Relaxed structures from a DFT study of P on N's site at the inversion domain boundary of the type IDB* on (10-10) in GaN (P63mc)

They can include metastable forms and reference structures, such as a clean host or a free molecule. Learned potentials proposed many of the starting structures, and made any amorphous part.

A guest at one site (Ga144N143P), relaxed in r2SCAN:
288
Lattice="9.551 0 0 0 10.3685 0 0 0 33.1744" pbc="T T T"
N 3.216 3.198 0.786
N 9.517 3.198 0.786
N 3.206 8.383 0.849
N 9.528 8.383 0.849
Ga 3.208 10.322 0.842
Ga 9.526 10.322 0.842
N 6.367 3.191 0.861
Ga 6.367 5.142 0.869
Ga 0.007 5.157 0.86
Ga 3.176 5.157 0.86
N 6.367 8.379 0.863
Ga 6.367 10.337 0.865
Ga 1.591 2.474 1.548
N 1.591 0.542 1.737
N 1.591 5.873 1.742
N 4.776 0.61 1.79
N 7.958 0.61 1.79
Ga 4.77 2.564 1.787
Ga 7.963 2.564 1.787
N 4.772 5.777 1.791
N 7.962 5.777 1.791
Ga 4.779 7.731 1.783
Ga 7.954 7.731 1.783
Ga 1.591 7.81 1.757
Ga 1.591 0.013 3.634
P 1.591 3.221 3.622
N 4.821 3.203 3.636
N 7.912 3.203 3.636
Ga 4.769 5.161 3.643
Ga 7.964 5.161 3.643
Ga 1.591 5.433 3.633
N 1.591 8.41 3.628
N 4.794 8.384 3.617
N 7.94 8.384 3.617
Ga 4.797 10.322 3.625
Ga 7.936 10.322 3.625
N 3.222 0.541 4.586
N 9.511 0.541 4.586
N 6.367 0.607 4.566
Ga 6.367 2.556 4.563
N 6.367 5.787 4.561
N 3.22 5.877 4.579
N 9.514 5.877 4.579
Ga 6.367 7.731 4.55
Ga 3.205 7.81 4.562
Ga 9.529 7.81 4.562
Ga 3.367 2.47 4.672
Ga 9.367 2.47 4.672
N 6.367 3.205 6.414
Ga 3.191 5.16 6.401
Ga 6.367 5.152 6.409
Ga 9.543 5.16 6.401
N 3.185 8.392 6.421
N 6.367 8.39 6.392
N 9.549 8.392 6.421
Ga 3.19 10.323 6.445
Ga 6.367 10.335 6.416
Ga 9.544 10.323 6.445
N 3.225 3.211 6.464
N 9.509 3.211 6.464
N 1.591 0.604 7.295
N 4.783 0.596 7.313
N 7.951 0.596 7.313
Ga 1.591 2.585 7.289
Ga 4.8 2.582 7.346
Ga 7.934 2.582 7.346
N 1.591 5.766 7.287
N 4.78 5.779 7.297
N 7.954 5.779 7.297
Ga 1.591 7.746 7.288
Ga 4.781 7.754 7.29
Ga 7.953 7.754 7.29
Ga 1.592 0.661 9.244
N 1.592 2.639 9.241
Ga 1.592 5.83 9.237
Ga 4.776 5.837 9.242
Ga 7.958 5.837 9.242
N 1.592 7.812 9.233
N 4.777 7.819 9.237
N 7.957 7.819 9.237
Ga 4.779 0.645 9.26
Ga 7.955 0.645 9.26
N 4.785 2.625 9.277
N 7.95 2.625 9.277
N 0.004 0.02 10.131
N 3.179 0.02 10.131
N 6.367 0.015 10.144
Ga 0.001 3.263 10.125
Ga 3.182 3.263 10.125
N -0.001 5.206 10.127
N 3.184 5.206 10.127
N 6.367 5.208 10.134
Ga 0.002 8.444 10.114
Ga 3.181 8.444 10.114
Ga 6.367 8.442 10.122
Ga 6.367 3.265 10.151
Ga 0.001 0.674 11.972
Ga 3.182 0.674 11.972
Ga 6.367 0.674 11.98
N 0.001 2.623 11.97
N 3.182 2.623 11.97
N 6.367 2.622 11.986
Ga 0 5.859 11.968
Ga 3.183 5.859 11.968
Ga 6.367 5.86 11.974
N 0 7.808 11.961
N 3.183 7.808 11.961
N 6.367 7.807 11.967
N 1.592 0.03 12.881
N 4.773 0.03 12.883
N 7.961 0.03 12.883
Ga 1.592 3.262 12.883
Ga 4.772 3.261 12.887
Ga 7.962 3.261 12.887
N 1.592 5.215 12.878
N 4.774 5.215 12.88
N 7.961 5.215 12.88
Ga 1.592 8.445 12.876
Ga 4.774 8.445 12.878
Ga 7.96 8.445 12.878
Ga 1.592 0.671 14.718
Ga 4.774 0.671 14.719
Ga 7.96 0.671 14.719
N 1.592 2.624 14.72
N 4.774 2.623 14.723
N 7.961 2.623 14.723
Ga 1.592 5.856 14.716
Ga 4.775 5.856 14.717
Ga 7.96 5.856 14.717
N 1.592 7.808 14.715
N 4.775 7.808 14.716
N 7.96 7.808 14.716
N 0.001 0.031 15.633
N 3.183 0.031 15.633
N 6.367 0.032 15.632
Ga 0.001 3.264 15.635
Ga 3.183 3.264 15.635
Ga 6.367 3.263 15.634
N 0 5.216 15.632
N 3.183 5.216 15.632
N 6.367 5.216 15.631
Ga 0 8.447 15.631
Ga 3.183 8.447 15.631
Ga 6.367 8.448 15.631
Ga 0 0.672 17.469
Ga 3.183 0.672 17.469
Ga 6.367 0.672 17.468
N 0 2.624 17.47
N 3.183 2.624 17.47
N 6.367 2.624 17.47
Ga 0 5.856 17.468
Ga 3.183 5.856 17.468
Ga 6.367 5.856 17.467
N 0 7.809 17.468
N 3.183 7.809 17.468
N 6.367 7.809 17.467
N 1.592 0.033 18.384
N 4.775 0.033 18.383
N 7.959 0.033 18.383
Ga 1.592 3.265 18.384
Ga 4.775 3.265 18.383
Ga 7.959 3.265 18.383
N 1.592 5.217 18.383
N 4.775 5.217 18.383
N 7.959 5.217 18.383
Ga 1.592 8.449 18.382
Ga 4.775 8.449 18.382
Ga 7.959 8.449 18.382
Ga 1.592 0.671 20.221
Ga 4.775 0.671 20.221
Ga 7.959 0.671 20.221
N 1.592 2.625 20.22
N 4.775 2.625 20.219
N 7.959 2.625 20.219
Ga 1.592 5.856 20.221
Ga 4.775 5.856 20.221
Ga 7.959 5.856 20.221
N 1.592 7.809 20.219
N 4.775 7.809 20.219
N 7.959 7.809 20.219
N 0 0.034 21.135
N 3.183 0.034 21.135
N 6.367 0.034 21.135
Ga 0 3.27 21.127
Ga 3.183 3.27 21.127
Ga 6.367 3.27 21.126
N 0 5.219 21.134
N 3.183 5.219 21.134
N 6.367 5.219 21.134
Ga 0 8.454 21.127
Ga 3.183 8.454 21.127
Ga 6.367 8.454 21.127
Ga 0 0.673 22.98
Ga 3.183 0.673 22.98
Ga 6.367 0.673 22.98
N 0 2.617 22.965
N 3.183 2.617 22.965
N 6.367 2.617 22.965
Ga 0 5.858 22.979
Ga 3.183 5.858 22.979
Ga 6.367 5.858 22.979
N 0 7.802 22.966
N 3.183 7.802 22.966
N 6.367 7.802 22.966
Ga 1.592 3.249 23.848
Ga 4.775 3.249 23.846
Ga 7.959 3.249 23.846
N 1.592 0.044 23.859
N 4.775 0.044 23.857
N 7.959 0.044 23.857
N 1.592 5.23 23.858
N 4.775 5.23 23.856
N 7.959 5.23 23.856
Ga 1.591 8.432 23.851
Ga 4.775 8.432 23.85
Ga 7.959 8.432 23.85
N 1.591 3.182 25.792
N 4.774 3.182 25.788
N 7.96 3.182 25.788
Ga 1.591 5.163 25.803
Ga 4.775 5.163 25.801
Ga 7.959 5.163 25.801
N 1.591 8.366 25.796
N 4.774 8.366 25.795
N 7.96 8.366 25.795
Ga 1.591 10.347 25.803
Ga 4.774 10.346 25.801
Ga 7.96 10.346 25.801
N -0.001 0.609 26.687
N 3.183 0.609 26.687
N 6.367 0.609 26.683
Ga -0.001 2.553 26.668
Ga 3.184 2.553 26.668
Ga 6.367 2.553 26.66
N -0.001 5.794 26.687
N 3.184 5.794 26.687
N 6.367 5.794 26.684
Ga 0 7.737 26.675
Ga 3.183 7.737 26.675
Ga 6.367 7.737 26.671
N 3.185 3.192 28.512
N 6.367 3.194 28.499
N 9.549 3.192 28.512
Ga 3.184 5.142 28.527
Ga 6.367 5.143 28.523
Ga 9.55 5.142 28.527
N -0.001 8.376 28.521
N 3.183 8.376 28.521
N 6.367 8.376 28.517
Ga 3.184 10.325 28.526
Ga 6.367 10.324 28.521
Ga 9.55 10.325 28.526
N 1.591 0.601 29.435
N 4.778 0.601 29.432
N 7.956 0.601 29.432
Ga 1.591 2.555 29.421
Ga 4.783 2.555 29.416
Ga 7.951 2.555 29.416
N 1.591 5.786 29.436
N 4.777 5.787 29.436
N 7.957 5.787 29.436
Ga 1.591 7.74 29.437
Ga 4.777 7.739 29.434
Ga 7.957 7.739 29.434
N 4.794 3.197 31.246
N 7.939 3.197 31.246
N 1.591 3.193 31.257
Ga 1.591 5.147 31.274
Ga 4.779 5.149 31.275
Ga 7.954 5.149 31.275
N 1.591 8.378 31.278
N 4.779 8.376 31.273
N 7.955 8.376 31.273
Ga 1.591 10.33 31.274
Ga 4.781 10.328 31.27
Ga 7.953 10.328 31.27
Ga 3.207 2.557 32.139
Ga 9.527 2.557 32.139
N 3.189 0.603 32.181
N 6.367 0.601 32.197
N 9.545 0.603 32.181
Ga 6.367 2.557 32.193
N 3.185 5.786 32.189
N 6.367 5.786 32.203
N 9.548 5.786 32.189
Ga 3.187 7.736 32.189
Ga 6.367 7.739 32.198
Ga 9.547 7.736 32.189

A guest at one site (Ga144N143P), relaxed in r2SCAN:
288
Lattice="9.551 0 0 0 10.3685 0 0 0 33.1744" pbc="T T T"
Ga 3.367 10.247 0.749
Ga 9.367 10.246 0.749
N 3.22 3.277 0.844
N 9.514 3.277 0.844
N 3.222 8.313 0.84
N 9.512 8.313 0.84
N 6.367 3.188 0.862
Ga 6.367 5.135 0.867
Ga 3.205 5.213 0.856
Ga 9.529 5.213 0.856
N 6.367 8.377 0.859
Ga 6.367 10.331 0.856
P 1.591 0.62 1.806
N 4.822 0.604 1.79
N 7.912 0.604 1.79
Ga 4.77 2.56 1.782
Ga 7.964 2.56 1.782
Ga 1.592 2.831 1.792
N 1.592 5.81 1.797
N 4.794 5.784 1.807
N 7.94 5.784 1.807
Ga 4.797 7.721 1.801
Ga 7.937 7.721 1.801
Ga 1.592 7.78 1.793
N 4.772 3.179 3.633
N 7.962 3.179 3.633
Ga 4.78 5.134 3.642
Ga 7.955 5.134 3.642
N 4.776 8.38 3.634
N 7.958 8.38 3.634
Ga 4.77 10.336 3.64
Ga 7.964 10.336 3.64
N 1.592 3.274 3.683
Ga 1.592 5.212 3.669
N 1.592 8.313 3.688
Ga 1.592 10.247 3.883
Ga 6.367 2.539 4.549
N 3.217 0.599 4.642
N 6.367 0.592 4.565
N 9.517 0.599 4.642
Ga 0.007 2.554 4.559
Ga 3.176 2.554 4.559
N 3.206 5.783 4.577
N 6.367 5.779 4.562
N 9.528 5.783 4.577
Ga 3.208 7.719 4.575
Ga 6.367 7.733 4.552
Ga 9.526 7.718 4.575
N 3.186 3.197 6.407
N 6.367 3.196 6.392
N 9.549 3.197 6.407
Ga 3.187 5.139 6.421
Ga 6.367 5.141 6.411
Ga 9.547 5.139 6.421
N 3.19 8.383 6.412
N 6.367 8.381 6.395
N 9.545 8.383 6.412
Ga 6.367 10.327 6.415
Ga 3.207 10.328 6.472
Ga 9.528 10.328 6.472
N 1.592 0.584 7.317
N 4.796 0.588 7.327
N 7.939 0.588 7.327
Ga 1.592 2.568 7.292
Ga 4.78 2.569 7.292
Ga 7.955 2.568 7.292
N 1.592 5.772 7.294
N 4.779 5.769 7.3
N 7.955 5.769 7.3
Ga 4.782 7.749 7.292
Ga 7.953 7.749 7.292
Ga 1.592 7.752 7.288
N 1.592 2.642 9.238
N 4.777 2.644 9.239
N 7.958 2.644 9.239
Ga 1.592 5.843 9.242
Ga 4.777 5.841 9.245
Ga 7.958 5.841 9.245
N 1.592 7.824 9.233
N 4.778 7.823 9.236
N 7.957 7.823 9.236
Ga 1.592 0.663 9.258
Ga 4.783 0.664 9.263
Ga 7.952 0.664 9.263
N 3.186 0.029 10.136
N 6.368 0.027 10.148
N 9.549 0.029 10.136
Ga 0 3.271 10.116
Ga 3.184 3.271 10.116
Ga 6.368 3.271 10.12
N 0.001 5.214 10.129
N 3.183 5.214 10.129
N 6.368 5.214 10.133
Ga 0 8.453 10.113
Ga 3.185 8.453 10.113
Ga 6.368 8.452 10.119
Ga 0 0.681 11.974
Ga 3.185 0.681 11.974
Ga 6.368 0.682 11.981
N 0 2.631 11.962
N 3.184 2.631 11.962
N 6.368 2.631 11.965
Ga 0.001 5.866 11.968
Ga 3.184 5.866 11.968
Ga 6.368 5.866 11.971
N 0 7.815 11.96
N 3.184 7.815 11.96
N 6.368 7.814 11.964
N 1.592 0.037 12.88
N 4.775 0.037 12.883
N 7.961 0.037 12.883
Ga 1.592 3.268 12.876
Ga 4.775 3.269 12.877
Ga 7.96 3.269 12.877
N 1.592 5.222 12.877
N 4.775 5.222 12.878
N 7.961 5.222 12.878
Ga 1.592 8.452 12.874
Ga 4.775 8.452 12.876
Ga 7.96 8.452 12.876
Ga 1.592 0.678 14.716
Ga 4.775 0.678 14.718
Ga 7.96 0.678 14.718
N 1.592 2.63 14.714
N 4.776 2.63 14.715
N 7.96 2.63 14.715
Ga 1.592 5.862 14.714
Ga 4.776 5.862 14.715
Ga 7.96 5.862 14.715
N 1.592 7.814 14.713
N 4.776 7.814 14.714
N 7.96 7.814 14.714
N 0.001 0.037 15.631
N 3.184 0.037 15.631
N 6.368 0.037 15.631
Ga 0.001 3.269 15.629
Ga 3.184 3.269 15.629
Ga 6.368 3.269 15.63
N 0.001 5.222 15.629
N 3.184 5.222 15.629
N 6.368 5.222 15.629
Ga 0.001 8.453 15.629
Ga 3.184 8.453 15.629
Ga 6.368 8.453 15.629
Ga 0.001 0.676 17.466
Ga 3.184 0.676 17.466
Ga 6.368 0.676 17.466
N 0.001 2.629 17.466
N 3.184 2.629 17.466
N 6.368 2.629 17.466
Ga 0.001 5.861 17.465
Ga 3.184 5.861 17.465
Ga 6.368 5.861 17.465
N 0.001 7.813 17.465
N 3.184 7.813 17.465
N 6.368 7.813 17.465
N 1.593 0.037 18.38
N 4.776 0.037 18.38
N 7.96 0.037 18.38
Ga 1.593 3.269 18.38
Ga 4.776 3.269 18.38
Ga 7.96 3.269 18.38
N 1.593 5.221 18.38
N 4.776 5.221 18.38
N 7.96 5.221 18.38
Ga 1.593 8.453 18.379
Ga 4.776 8.453 18.379
Ga 7.96 8.453 18.379
Ga 1.593 0.674 20.217
Ga 4.776 0.674 20.218
Ga 7.96 0.674 20.218
N 1.593 2.628 20.216
N 4.776 2.628 20.217
N 7.96 2.628 20.217
Ga 1.593 5.858 20.218
Ga 4.776 5.858 20.218
Ga 7.96 5.858 20.218
N 1.593 7.812 20.215
N 4.776 7.812 20.216
N 7.96 7.812 20.216
N 0.001 0.036 21.129
N 3.184 0.036 21.129
N 6.368 0.036 21.13
Ga 0.001 3.272 21.125
Ga 3.184 3.272 21.125
Ga 6.368 3.272 21.125
N 0.001 5.221 21.132
N 3.184 5.221 21.132
N 6.368 5.221 21.132
Ga 0.001 8.456 21.123
Ga 3.184 8.456 21.123
Ga 6.368 8.456 21.123
Ga 0.002 0.674 22.974
Ga 3.183 0.674 22.974
Ga 6.368 0.674 22.975
N 0.001 2.618 22.963
N 3.184 2.618 22.963
N 6.368 2.618 22.964
Ga 0.001 5.858 22.977
Ga 3.184 5.858 22.977
Ga 6.368 5.858 22.977
N 0.001 7.801 22.961
N 3.183 7.801 22.961
N 6.368 7.802 22.962
N 4.775 0.044 23.848
N 7.961 0.044 23.848
Ga 1.592 3.249 23.849
Ga 4.775 3.249 23.848
Ga 7.96 3.249 23.848
Ga 1.592 8.432 23.846
Ga 4.775 8.432 23.844
Ga 7.961 8.432 23.844
N 1.592 0.044 23.852
N 1.592 5.23 23.857
N 4.776 5.23 23.855
N 7.96 5.23 23.855
N 1.592 3.183 25.794
N 4.774 3.183 25.792
N 7.961 3.183 25.792
Ga 1.592 5.163 25.802
Ga 4.774 5.163 25.8
Ga 7.961 5.163 25.8
N 1.592 8.366 25.791
N 4.774 8.367 25.788
N 7.961 8.367 25.788
Ga 1.592 10.348 25.795
Ga 4.772 10.348 25.791
Ga 7.963 10.348 25.791
N 0.001 0.61 26.679
N 3.183 0.61 26.679
N 6.368 0.612 26.661
Ga 0.001 2.554 26.673
Ga 3.183 2.554 26.673
Ga 6.368 2.555 26.666
N 0 5.794 26.687
N 3.184 5.794 26.687
N 6.368 5.793 26.682
Ga 0.001 7.738 26.669
Ga 3.183 7.738 26.669
Ga 6.368 7.736 26.662
N 0.002 3.191 28.52
N 3.182 3.191 28.52
N 6.367 3.193 28.512
Ga 0.001 5.14 28.527
Ga 3.183 5.14 28.527
Ga 6.367 5.14 28.52
N 0 8.375 28.516
N 3.184 8.375 28.516
N 6.367 8.374 28.506
Ga 0.002 10.325 28.517
Ga 3.181 10.325 28.517
Ga 6.367 10.323 28.49
N 1.592 0.598 29.431
N 4.786 0.603 29.399
N 7.949 0.603 29.399
Ga 1.592 2.551 29.439
Ga 4.778 2.557 29.429
Ga 7.957 2.557 29.429
N 1.592 5.784 29.438
N 4.778 5.782 29.434
N 7.957 5.782 29.434
Ga 1.592 7.739 29.432
Ga 4.779 7.735 29.424
Ga 7.955 7.735 29.424
Ga 4.8 10.328 31.223
Ga 7.934 10.328 31.223
N 1.592 3.181 31.283
N 4.78 3.19 31.27
N 7.955 3.19 31.27
Ga 1.592 5.134 31.275
Ga 4.781 5.14 31.273
Ga 7.953 5.14 31.273
N 1.592 8.382 31.274
N 4.784 8.375 31.261
N 7.95 8.375 31.261
Ga 1.592 10.334 31.276
N 3.226 0.602 32.132
N 9.509 0.602 32.132
N 6.367 0.596 32.182
Ga 3.191 2.561 32.204
Ga 6.367 2.552 32.195
Ga 9.543 2.561 32.204
N 3.185 5.786 32.175
N 6.367 5.782 32.202
N 9.549 5.786 32.175
Ga 3.19 7.724 32.165
Ga 6.367 7.735 32.194
Ga 9.545 7.724 32.165

A guest at one site (Ga144N143P), relaxed in r2SCAN:
288
Lattice="9.551 0 0 0 10.3685 0 0 0 33.1744" pbc="T T T"
Ga 0 0.008 0.874
P 0 3.216 0.863
N 3.231 3.199 0.878
N 6.32 3.199 0.878
Ga 3.178 5.156 0.885
Ga 6.372 5.156 0.885
Ga 0 5.428 0.875
N 0 8.405 0.871
N 3.202 8.379 0.861
N 6.348 8.379 0.861
Ga 3.206 10.317 0.866
Ga 6.345 10.317 0.866
N 1.631 0.539 1.827
N 7.92 0.539 1.827
N 4.775 0.603 1.808
Ga 4.775 2.557 1.812
N 4.775 5.783 1.806
N 1.628 5.872 1.823
N 7.922 5.872 1.823
Ga 4.775 7.73 1.8
Ga 1.613 7.808 1.811
Ga 7.937 7.808 1.811
Ga 1.776 2.472 1.918
Ga 7.775 2.472 1.919
Ga 4.775 5.149 3.648
Ga 1.599 5.157 3.639
Ga 7.951 5.157 3.639
N 4.775 8.377 3.64
Ga 4.775 10.331 3.65
N 1.634 3.197 3.71
N 4.775 3.191 3.66
N 7.917 3.197 3.71
N 1.593 8.381 3.666
N 7.957 8.381 3.666
Ga 1.598 10.32 3.678
Ga 7.953 10.32 3.678
N 0 0.607 4.568
N 3.192 0.601 4.582
N 6.359 0.601 4.582
Ga 0 2.557 4.56
Ga 3.208 2.551 4.614
Ga 6.342 2.551 4.614
N 0 5.775 4.558
N 3.188 5.785 4.571
N 6.363 5.785 4.571
Ga 0 7.725 4.56
Ga 3.189 7.731 4.563
Ga 6.361 7.731 4.563
N 0 3.201 6.407
N 3.193 3.207 6.44
N 6.357 3.207 6.44
Ga 0 5.144 6.409
Ga 3.185 5.15 6.419
Ga 6.365 5.15 6.419
N 0 8.387 6.399
N 3.186 8.385 6.403
N 6.365 8.385 6.403
Ga 0 10.333 6.417
Ga 3.187 10.328 6.427
Ga 6.363 10.328 6.427
N 1.592 0.591 7.298
N 4.775 0.59 7.31
N 7.959 0.591 7.298
Ga 1.589 2.573 7.296
Ga 4.775 2.573 7.324
Ga 7.961 2.573 7.296
N 1.589 5.776 7.292
N 4.775 5.779 7.299
N 7.961 5.776 7.292
Ga 1.591 7.756 7.286
Ga 4.775 7.756 7.292
Ga 7.959 7.756 7.286
Ga 1.591 0.654 9.244
Ga 7.959 0.654 9.244
N 1.59 2.635 9.24
N 7.96 2.635 9.24
Ga 1.591 5.839 9.238
Ga 4.775 5.84 9.243
Ga 7.96 5.839 9.238
N 1.591 7.82 9.231
N 4.775 7.821 9.237
N 7.959 7.82 9.231
Ga 4.775 0.65 9.254
N 4.775 2.63 9.259
N 0 0.023 10.128
N 3.18 0.022 10.131
N 6.37 0.022 10.131
Ga 0 3.265 10.117
Ga 3.18 3.265 10.121
Ga 6.37 3.265 10.121
N 0 5.209 10.125
N 3.182 5.209 10.125
N 6.368 5.209 10.126
Ga 0 8.448 10.111
Ga 3.182 8.447 10.114
Ga 6.369 8.447 10.114
Ga 0 0.677 11.967
Ga 3.182 0.677 11.969
Ga 6.368 0.677 11.969
N 0 2.626 11.962
N 3.182 2.626 11.965
N 6.369 2.626 11.965
Ga 0 5.862 11.964
Ga 3.183 5.861 11.965
Ga 6.368 5.861 11.965
N 0 7.811 11.957
N 3.183 7.81 11.959
N 6.368 7.81 11.959
N 1.591 0.033 12.876
N 4.775 0.033 12.875
N 7.96 0.033 12.876
Ga 1.59 3.264 12.876
Ga 4.775 3.264 12.874
Ga 7.96 3.264 12.876
N 1.591 5.218 12.874
N 4.775 5.218 12.873
N 7.959 5.218 12.874
Ga 1.591 8.448 12.872
Ga 4.775 8.448 12.872
Ga 7.959 8.448 12.872
Ga 1.591 0.674 14.712
Ga 4.775 0.674 14.712
Ga 7.959 0.674 14.712
N 1.591 2.626 14.713
N 4.775 2.626 14.712
N 7.959 2.626 14.713
Ga 1.591 5.859 14.711
Ga 4.775 5.858 14.71
Ga 7.959 5.859 14.711
N 1.591 7.811 14.71
N 4.775 7.811 14.71
N 7.959 7.811 14.71
N 0 0.034 15.626
N 3.183 0.034 15.626
N 6.367 0.034 15.626
Ga 0 3.266 15.627
Ga 3.183 3.266 15.626
Ga 6.367 3.266 15.626
N 0 5.219 15.625
N 3.183 5.219 15.625
N 6.367 5.219 15.625
Ga 0 8.45 15.625
Ga 3.183 8.45 15.625
Ga 6.367 8.45 15.625
Ga 0 0.674 17.462
Ga 3.183 0.674 17.462
Ga 6.367 0.674 17.462
N 0 2.627 17.462
N 3.183 2.627 17.462
N 6.367 2.627 17.462
Ga 0 5.859 17.461
Ga 3.183 5.859 17.461
Ga 6.367 5.859 17.461
N 0 7.811 17.462
N 3.183 7.811 17.461
N 6.367 7.811 17.461
N 1.592 0.035 18.377
N 4.775 0.035 18.377
N 7.959 0.035 18.377
Ga 1.591 3.267 18.375
Ga 4.775 3.267 18.375
Ga 7.959 3.267 18.375
N 1.592 5.22 18.376
N 4.775 5.22 18.376
N 7.959 5.22 18.376
Ga 1.592 8.451 18.376
Ga 4.775 8.451 18.376
Ga 7.959 8.451 18.376
Ga 1.591 0.673 20.215
Ga 4.775 0.674 20.214
Ga 7.959 0.673 20.215
N 1.591 2.627 20.211
N 4.775 2.627 20.211
N 7.96 2.627 20.211
Ga 1.591 5.858 20.214
Ga 4.775 5.858 20.214
Ga 7.959 5.858 20.214
N 1.591 7.812 20.213
N 4.775 7.812 20.213
N 7.959 7.812 20.213
N 0 0.036 21.129
N 3.183 0.036 21.128
N 6.367 0.036 21.128
Ga 0 3.271 21.119
Ga 3.183 3.272 21.117
Ga 6.368 3.272 21.117
N 0 5.221 21.128
N 3.183 5.221 21.127
N 6.368 5.221 21.127
Ga 0 8.456 21.122
Ga 3.183 8.456 21.12
Ga 6.368 8.456 21.12
Ga 0 0.675 22.975
Ga 3.183 0.675 22.973
Ga 6.368 0.675 22.973
N 0 2.619 22.958
N 3.182 2.619 22.954
N 6.369 2.619 22.954
Ga 0 5.86 22.974
Ga 3.183 5.86 22.972
Ga 6.368 5.86 22.972
N 0 7.803 22.961
N 3.183 7.804 22.959
N 6.368 7.804 22.959
N 4.775 0.045 23.85
Ga 1.592 3.251 23.839
Ga 4.775 3.253 23.831
Ga 7.959 3.251 23.839
N 4.775 5.233 23.848
Ga 1.592 8.433 23.846
Ga 4.775 8.432 23.842
Ga 7.959 8.433 23.846
N 1.592 0.046 23.854
N 7.959 0.046 23.854
N 1.592 5.232 23.852
N 7.959 5.232 23.852
N 1.594 3.181 25.782
N 4.776 3.182 25.769
N 7.957 3.181 25.782
Ga 1.593 5.163 25.797
Ga 4.775 5.162 25.793
Ga 7.958 5.163 25.797
N 1.592 8.366 25.791
N 4.776 8.365 25.787
N 7.959 8.366 25.791
Ga 1.592 10.346 25.798
Ga 4.776 10.344 25.793
Ga 7.959 10.346 25.798
N 0 0.608 26.682
N 3.186 0.608 26.68
N 6.365 0.608 26.68
Ga 0 2.552 26.655
Ga 3.191 2.552 26.65
Ga 6.36 2.552 26.65
N 0 5.793 26.682
N 3.186 5.793 26.682
N 6.365 5.793 26.682
Ga 0 7.737 26.671
Ga 3.185 7.736 26.668
Ga 6.366 7.736 26.668
N 0 3.19 28.498
N 3.203 3.195 28.487
N 6.348 3.195 28.487
Ga 0 5.141 28.523
Ga 3.188 5.143 28.523
Ga 6.363 5.143 28.523
N 0 8.375 28.52
N 3.187 8.373 28.515
N 6.363 8.373 28.515
Ga 0 10.324 28.523
Ga 3.189 10.321 28.519
Ga 6.362 10.322 28.519
N 1.598 0.601 29.424
N 4.776 0.599 29.44
N 7.953 0.601 29.424
Ga 1.616 2.556 29.379
Ga 4.775 2.555 29.433
Ga 7.935 2.556 29.379
N 1.594 5.783 29.432
N 4.775 5.783 29.446
N 7.957 5.783 29.432
Ga 1.596 7.735 29.429
Ga 4.775 7.738 29.439
Ga 7.955 7.735 29.429
N 1.625 3.195 31.202
N 7.925 3.195 31.202
N 4.775 3.188 31.277
Ga 4.775 5.138 31.287
Ga 1.585 5.153 31.278
Ga 7.966 5.153 31.278
N 1.614 8.379 31.266
N 4.775 8.376 31.28
N 7.937 8.379 31.266
Ga 1.617 10.318 31.26
Ga 4.775 10.333 31.282
Ga 7.934 10.318 31.26
Ga 0 2.472 31.963
N 0 0.539 32.153
N 3.184 0.607 32.207
N 6.367 0.607 32.207
Ga 3.179 2.561 32.204
Ga 6.372 2.561 32.204
N 3.18 5.774 32.209
N 6.37 5.774 32.209
N 0 5.87 32.159
Ga 3.188 7.729 32.201
Ga 6.363 7.729 32.201
Ga 0 7.808 32.175
